Relaxed structures: P63/mmc Ho(10-10) on P63mc AlN(11-20)

4 cells of Ho(10-10) on 3 of AlN(11-20), with [0001] along [1-100]; the film is strained by +3.7% and −3.1% in the plane and −0.4% along its normal. The learned potential PET-MAD placed the film on the substrate, for up to three pairs of terminations. DFT then relaxed up to 6 Å on each side of the interface, with the rest of the substrate held and the rest of the film rigid, and the same atoms of each slab alone.

The interface (Al72Ho32N72), relaxed in r2SCAN+rVV10:
176
Lattice="0 5.3721 0 -14.9154 0 0 0 0 43.2" pbc="T T F"
N -11.808 0.896 7.037
N -6.837 0.896 7.037
N -1.865 0.896 7.037
N -14.293 4.478 7.038
N -9.321 4.478 7.038
N -4.349 4.478 7.038
Al -10.046 0.734 7.208
Al -5.074 0.734 7.208
Al -0.102 0.734 7.208
Al -12.53 4.64 7.205
Al -7.559 4.64 7.205
Al -2.587 4.64 7.205
Al -12.428 1.804 8.52
Al -7.456 1.804 8.52
Al -2.484 1.804 8.52
Al -9.943 3.568 8.519
Al -4.971 3.568 8.519
Al 0.001 3.568 8.519
N -14.324 1.79 8.557
N -9.353 1.79 8.557
N -4.381 1.79 8.557
N -11.838 3.582 8.556
N -6.867 3.582 8.556
N -1.895 3.582 8.556
N -11.853 0.905 10.113
Al -9.953 0.891 10.132
N -6.881 0.905 10.113
Al -4.981 0.891 10.132
N -1.909 0.905 10.113
Al -0.009 0.891 10.132
N -14.338 4.468 10.112
Al -12.438 4.482 10.131
N -9.366 4.468 10.112
Al -7.466 4.482 10.131
N -4.395 4.468 10.112
Al -2.494 4.482 10.131
N -14.333 1.79 11.665
Al -12.438 1.794 11.667
N -9.361 1.79 11.665
Al -7.466 1.794 11.667
N -4.39 1.79 11.665
Al -2.494 1.794 11.667
N -11.848 3.582 11.665
Al -9.952 3.579 11.667
N -6.876 3.582 11.665
Al -4.98 3.579 11.667
N -1.904 3.582 11.665
Al -0.009 3.579 11.667
N -11.849 0.895 13.214
Al -9.952 0.895 13.214
N -6.878 0.895 13.214
Al -4.98 0.895 13.214
N -1.906 0.895 13.214
Al -0.008 0.895 13.214
N -14.335 4.477 13.214
Al -12.438 4.477 13.214
N -9.364 4.477 13.214
Al -7.466 4.477 13.214
N -4.392 4.477 13.214
Al -2.494 4.477 13.214
N -14.335 1.791 14.764
Al -12.438 1.791 14.764
N -9.364 1.791 14.764
Al -7.466 1.791 14.764
N -4.392 1.791 14.764
Al -2.494 1.791 14.764
N -11.849 3.581 14.764
Al -9.952 3.581 14.764
N -6.878 3.581 14.764
Al -4.98 3.581 14.764
N -1.906 3.581 14.764
Al -0.008 3.581 14.764
N -11.849 0.895 16.315
Al -9.952 0.895 16.315
N -6.878 0.895 16.315
Al -4.98 0.895 16.315
N -1.906 0.895 16.315
Al -0.008 0.895 16.315
N -14.335 4.477 16.315
Al -12.438 4.477 16.315
N -9.364 4.477 16.315
Al -7.466 4.477 16.315
N -4.392 4.477 16.315
Al -2.494 4.477 16.315
N -14.335 1.791 17.866
Al -12.438 1.791 17.866
N -9.364 1.791 17.866
Al -7.466 1.791 17.866
N -4.392 1.791 17.866
Al -2.494 1.791 17.866
N -11.849 3.581 17.866
Al -9.952 3.581 17.866
N -6.878 3.581 17.866
Al -4.98 3.581 17.866
N -1.906 3.581 17.866
Al -0.008 3.581 17.866
N -11.851 0.906 19.416
Al -9.953 0.896 19.406
N -6.871 0.896 19.42
Al -4.975 0.887 19.424
N -1.908 0.895 19.421
Al -0.009 0.895 19.427
N -14.329 4.476 19.419
Al -12.433 4.485 19.424
N -9.366 4.477 19.421
Al -7.467 4.478 19.427
N -4.394 4.466 19.416
Al -2.496 4.476 19.407
N -9.35 1.792 20.941
N -1.893 3.581 20.942
N -14.346 1.783 20.996
Al -12.45 1.815 20.954
Al -7.457 1.794 20.966
N -4.39 1.767 20.997
Al -2.49 1.795 20.973
N -11.848 3.605 20.996
Al -9.948 3.578 20.972
N -6.887 3.59 20.997
Al -4.992 3.557 20.955
Al 0 3.579 20.966
N -11.835 0.942 22.487
Al -9.948 0.894 22.47
N -6.858 0.9 22.527
N -1.912 0.898 22.539
N -4.378 4.429 22.488
N -14.316 4.473 22.526
N -9.369 4.476 22.538
Al -2.49 4.479 22.471
Al -4.962 0.846 22.567
Al -0.011 0.882 22.582
Al -12.421 4.527 22.567
Al -7.468 4.491 22.582
N -9.356 1.787 23.978
Al -12.389 1.923 24.003
Al -7.48 1.863 24.024
Al -4.932 3.449 24.006
Al -0.021 3.512 24.026
N -1.897 3.587 23.979
N -14.288 1.731 24.149
Al -2.513 1.863 24.07
Al -9.971 3.512 24.069
N -4.415 1.641 24.195
N -6.83 3.643 24.151
N -11.872 3.73 24.192
Ho -9.985 0.477 25.748
Ho -2.527 4.901 25.748
Ho -13.606 0.131 25.829
Ho -6.138 5.254 25.825
Ho -4.242 2.402 26.68
Ho -0.66 2.492 26.727
Ho -8.115 2.892 26.721
Ho -11.703 2.981 26.673
Ho -11.775 0.105 28.849
Ho -8.076 0.094 28.816
Ho -0.621 5.291 28.82
Ho -4.317 5.279 28.851
Ho -13.668 2.695 29.703
Ho -6.212 2.69 29.702
Ho -2.443 2.642 29.769
Ho -9.899 2.744 29.765
Ho -13.65 0.007 31.884
Ho -9.921 0.007 31.884
Ho -6.192 0.007 31.884
Ho -2.463 0.007 31.884
Ho -11.786 2.693 32.913
Ho -8.057 2.693 32.913
Ho -4.328 2.693 32.913
Ho -0.6 2.693 32.913
Ho -11.794 0.005 34.918
Ho -8.065 0.005 34.918
Ho -4.336 0.005 34.918
Ho -0.608 0.005 34.918
Ho -13.656 2.694 36.002
Ho -9.927 2.694 36.002
Ho -6.199 2.694 36.002
Ho -2.47 2.694 36.002

The strained slab of P63/mmc Ho(10-10) alone (Ho32), relaxed in r2SCAN+rVV10:
32
Lattice="0 5.3721 0 -14.9154 0 0 0 0 24" pbc="T T F"
Ho -13.662 0.015 6.945
Ho -9.934 0.015 6.945
Ho -6.205 0.015 6.945
Ho -2.476 0.015 6.945
Ho -11.798 2.701 8.031
Ho -8.07 2.701 8.031
Ho -4.341 2.701 8.031
Ho -0.612 2.701 8.031
Ho -11.797 0.014 9.918
Ho -8.069 0.015 9.918
Ho -4.34 0.015 9.918
Ho -0.612 0.014 9.918
Ho -13.663 2.701 10.949
Ho -9.934 2.701 10.949
Ho -6.205 2.701 10.949
Ho -2.476 2.701 10.949
Ho -13.66 0.015 13.103
Ho -9.931 0.015 13.103
Ho -6.202 0.015 13.103
Ho -2.473 0.015 13.103
Ho -11.796 2.702 14.132
Ho -8.067 2.702 14.132
Ho -4.338 2.702 14.132
Ho -0.609 2.702 14.132
Ho -11.804 0.013 16.137
Ho -8.075 0.013 16.137
Ho -4.346 0.013 16.137
Ho -0.617 0.013 16.137
Ho -13.666 2.703 17.221
Ho -9.937 2.703 17.221
Ho -6.208 2.703 17.221
Ho -2.479 2.703 17.221
